Relaxed surfaces of MnMg9O10 (Cmmm)

Miller indices refer to the conventional cell with roughly a = 21.2 Å, b = 4.2 Å, c = 4.2 Å. A slab's termination, or an adsorbate's site, needn't be the most stable one. Unless it was free, the lattice is the bulk crystal's, which may come from another functional.

A (100) slab (18 Mg, 2 Mn and 20 O atoms), relaxed in r2SCAN with the first 8 atoms held:
40
Lattice="5.9868 0 0 0.0001 5.9868 0 0 0 22.7923" pbc="T T F"
O 0 0 11.403
O 2.993 0 11.407
Mg 1.497 1.497 11.417
Mg 4.49 1.497 11.401
O 0 2.993 11.407
O 2.993 2.993 11.403
Mg 1.497 4.49 11.401
Mg 4.49 4.49 11.417
Mn 1.497 1.497 7.117
Mn 4.49 4.49 7.117
O 0 0 7.183
O 2.993 0 7.184
Mg 4.49 1.497 7.235
O 0 2.993 7.184
O 2.993 2.993 7.183
Mg 1.497 4.49 7.235
Mg 0 0 9.303
Mg 2.993 0 9.304
O 1.497 1.497 9.336
O 4.49 1.497 9.298
Mg 0 2.993 9.304
Mg 2.993 2.993 9.303
O 1.497 4.49 9.298
O 4.49 4.49 9.336
Mg 0 0 13.506
Mg 2.993 0 13.506
O 1.497 1.497 13.501
O 4.49 1.497 13.498
Mg 0 2.993 13.506
Mg 2.993 2.993 13.506
O 1.497 4.49 13.498
O 4.49 4.49 13.501
O 0 0 15.618
O 2.993 0 15.618
Mg 1.497 1.497 15.574
Mg 4.49 1.497 15.573
O 0 2.993 15.618
O 2.993 2.993 15.618
Mg 1.497 4.49 15.573
Mg 4.49 4.49 15.574

A (001) slab (54 Mg, 6 Mn and 60 O atoms), relaxed in r2SCAN with the first 40 atoms held:
120
Lattice="8.4667 0 0 2.1167 10.5881 0 0 0 24.9033" pbc="T T F"
O 0 0 11.393
Mg 2.117 0 11.393
O 4.233 0 11.393
Mg 6.35 0 11.393
O 2.117 2.116 11.393
Mg 4.233 2.142 11.393
O 6.35 2.116 11.393
Mg 8.467 2.142 11.393
Mg 2.117 4.241 11.393
O 4.233 4.247 11.393
Mg 6.35 4.241 11.393
O 8.467 4.247 11.393
O 2.117 6.341 11.393
Mg 4.233 6.347 11.393
O 6.35 6.341 11.393
Mg 8.467 6.347 11.393
Mg 2.117 8.446 11.393
Mg 6.35 8.446 11.393
O 4.233 8.472 11.393
O 8.467 8.472 11.393
Mn 0 0 13.51
O 2.117 0 13.51
Mn 4.233 0 13.51
O 6.35 0 13.51
Mg 2.117 2.141 13.51
Mg 6.35 2.141 13.51
O 4.233 2.198 13.51
O 8.467 2.198 13.51
O 2.117 4.243 13.51
O 6.35 4.243 13.51
Mg 4.233 4.257 13.51
Mg 8.467 4.257 13.51
Mg 2.117 6.331 13.51
O 4.233 6.345 13.51
Mg 6.35 6.331 13.51
O 8.467 6.345 13.51
O 2.117 8.39 13.51
Mg 4.233 8.447 13.51
O 6.35 8.39 13.51
Mg 8.467 8.447 13.51
O 0 0 7.05
O 4.233 0 7.05
Mg 2.117 0 7.163
Mg 6.35 0 7.163
O 2.117 2.121 7.173
Mg 4.233 2.133 7.196
O 6.35 2.121 7.173
Mg 8.467 2.133 7.196
Mg 2.117 4.24 7.209
O 4.233 4.242 7.159
Mg 6.35 4.24 7.209
O 8.467 4.242 7.159
O 2.117 6.346 7.159
Mg 4.233 6.349 7.209
O 6.35 6.346 7.159
Mg 8.467 6.349 7.209
Mg 2.117 8.455 7.196
O 4.233 8.467 7.173
Mg 6.35 8.455 7.196
O 8.467 8.467 7.173
Mn 0 0 9.246
Mn 4.233 0 9.246
O 2.117 0 9.273
O 6.35 0 9.273
Mg 2.117 2.136 9.28
Mg 6.35 2.136 9.28
O 4.233 2.184 9.287
O 8.467 2.184 9.287
O 2.117 4.243 9.292
O 6.35 4.243 9.292
Mg 4.233 4.253 9.284
Mg 8.467 4.253 9.284
Mg 2.117 6.335 9.284
O 4.233 6.345 9.292
Mg 6.35 6.335 9.284
O 8.467 6.345 9.292
O 2.117 8.404 9.287
O 6.35 8.404 9.287
Mg 4.233 8.453 9.28
Mg 8.467 8.453 9.28
Mg 2.117 0 15.646
Mg 6.35 0 15.646
O 2.117 2.112 15.614
Mg 4.233 2.125 15.628
O 6.35 2.112 15.614
Mg 8.467 2.125 15.628
Mg 2.117 4.239 15.613
O 4.233 4.243 15.607
Mg 6.35 4.239 15.613
O 8.467 4.243 15.607
O 2.117 6.345 15.607
Mg 4.233 6.349 15.613
O 6.35 6.345 15.607
Mg 8.467 6.349 15.613
Mg 2.117 8.463 15.628
O 4.233 8.476 15.614
Mg 6.35 8.463 15.628
O 8.467 8.476 15.614
O 0 0 15.661
O 4.233 0 15.661
Mg 2.117 2.149 17.697
Mg 6.35 2.149 17.697
O 4.233 2.181 17.743
O 8.467 2.181 17.743
O 2.117 4.244 17.725
O 6.35 4.244 17.725
Mg 4.233 4.256 17.684
Mg 8.467 4.256 17.684
Mg 2.117 6.332 17.684
O 4.233 6.344 17.725
Mg 6.35 6.332 17.684
O 8.467 6.344 17.725
O 2.117 8.407 17.743
Mg 4.233 8.439 17.697
O 6.35 8.407 17.743
Mg 8.467 8.439 17.697
Mn 0 0 17.835
O 2.117 0 17.766
Mn 4.233 0 17.835
O 6.35 0 17.766

A (110) slab (54 Mg, 6 Mn and 60 O atoms), relaxed in r2SCAN with the first 48 atoms held:
120
Lattice="8.4666 0 0 4.2333 10.7976 0 0 0 26.3537" pbc="T T F"
Mn 4.233 9.968 10.891
O 6.35 9.968 10.891
Mn 8.467 9.968 10.891
O 10.583 9.968 10.891
Mg 2.117 1.271 11.311
O 4.233 1.325 11.322
Mg 6.35 1.271 11.311
O 8.467 1.325 11.322
O 2.117 3.335 11.724
Mg 4.233 3.345 11.726
O 6.35 3.335 11.724
Mg 8.467 3.345 11.726
Mg 2.117 5.394 12.135
O 4.233 5.392 12.135
Mg 6.35 5.394 12.135
O 8.467 5.392 12.135
Mg 4.233 7.453 12.547
Mg 8.467 7.453 12.547
O 6.35 7.478 12.552
O 10.583 7.478 12.552
O 4.233 9.553 12.967
Mg 6.35 9.553 12.967
O 8.467 9.553 12.967
Mg 10.583 9.553 12.967
O 2.117 0.83 13.382
O 6.35 0.83 13.382
Mg 4.233 0.855 13.387
Mg 8.467 0.855 13.387
Mg 2.117 2.914 13.798
O 4.233 2.916 13.799
Mg 6.35 2.914 13.798
O 8.467 2.916 13.799
O 2.117 4.973 14.21
Mg 4.233 4.963 14.208
O 6.35 4.973 14.21
Mg 8.467 4.963 14.208
O 4.233 6.983 14.612
Mg 6.35 7.037 14.623
O 8.467 6.983 14.612
Mg 10.583 7.037 14.623
Mn 4.233 9.138 15.042
O 6.35 9.138 15.042
Mn 8.467 9.138 15.042
O 10.583 9.138 15.042
Mg 2.117 0.441 15.462
Mg 6.35 0.441 15.462
O 4.233 0.495 15.473
O 8.467 0.495 15.473
O 4.233 2.342 7.12
O 8.467 2.342 7.12
Mg 2.117 2.391 7.196
Mg 6.35 2.391 7.196
O 2.117 4.303 7.634
O 6.35 4.303 7.634
Mg 4.233 4.277 7.656
Mg 8.467 4.277 7.656
O 4.233 6.284 8.017
O 8.467 6.284 8.017
Mg 6.35 6.277 8.075
Mg 10.583 6.277 8.075
O 6.35 8.293 8.445
O 10.583 8.293 8.445
Mg 4.233 8.284 8.464
Mg 8.467 8.284 8.464
O 4.233 10.327 8.746
O 8.467 10.327 8.746
Mg 6.35 10.296 8.857
Mg 10.583 10.296 8.857
O 2.117 1.613 9.112
Mg 4.233 1.612 9.062
O 6.35 1.613 9.112
Mg 8.467 1.612 9.062
Mg 2.117 3.768 9.681
O 4.233 3.758 9.673
Mg 6.35 3.768 9.681
O 8.467 3.758 9.673
Mg 4.233 5.807 10.09
O 6.35 5.818 10.106
Mg 8.467 5.807 10.09
O 10.583 5.818 10.106
O 4.233 7.823 10.503
O 8.467 7.823 10.503
Mg 6.35 7.867 10.505
Mg 10.583 7.867 10.505
O 2.117 2.51 15.838
Mg 4.233 2.517 15.849
O 6.35 2.51 15.838
Mg 8.467 2.517 15.849
Mg 2.117 4.559 16.254
O 4.233 4.556 16.252
Mg 6.35 4.559 16.254
O 8.467 4.556 16.252
Mg 4.233 6.627 16.687
O 6.35 6.641 16.68
Mg 8.467 6.627 16.687
O 10.583 6.641 16.68
O 4.233 8.767 17.292
Mg 6.35 8.785 17.314
O 8.467 8.767 17.292
Mg 10.583 8.785 17.314
O 2.117 0.062 17.506
Mg 4.233 0.087 17.488
O 6.35 0.062 17.506
Mg 8.467 0.087 17.488
Mg 2.117 2.088 17.88
O 4.233 2.084 17.932
Mg 6.35 2.088 17.88
O 8.467 2.084 17.932
O 2.117 4.095 18.319
Mg 4.233 4.089 18.279
O 6.35 4.095 18.319
Mg 8.467 4.089 18.279
O 4.233 6.065 18.726
Mg 6.35 6.095 18.693
O 8.467 6.065 18.726
Mg 10.583 6.095 18.693
Mn 4.233 8.033 19.31
O 6.35 8.028 19.269
Mn 8.467 8.033 19.31
O 10.583 8.028 19.269
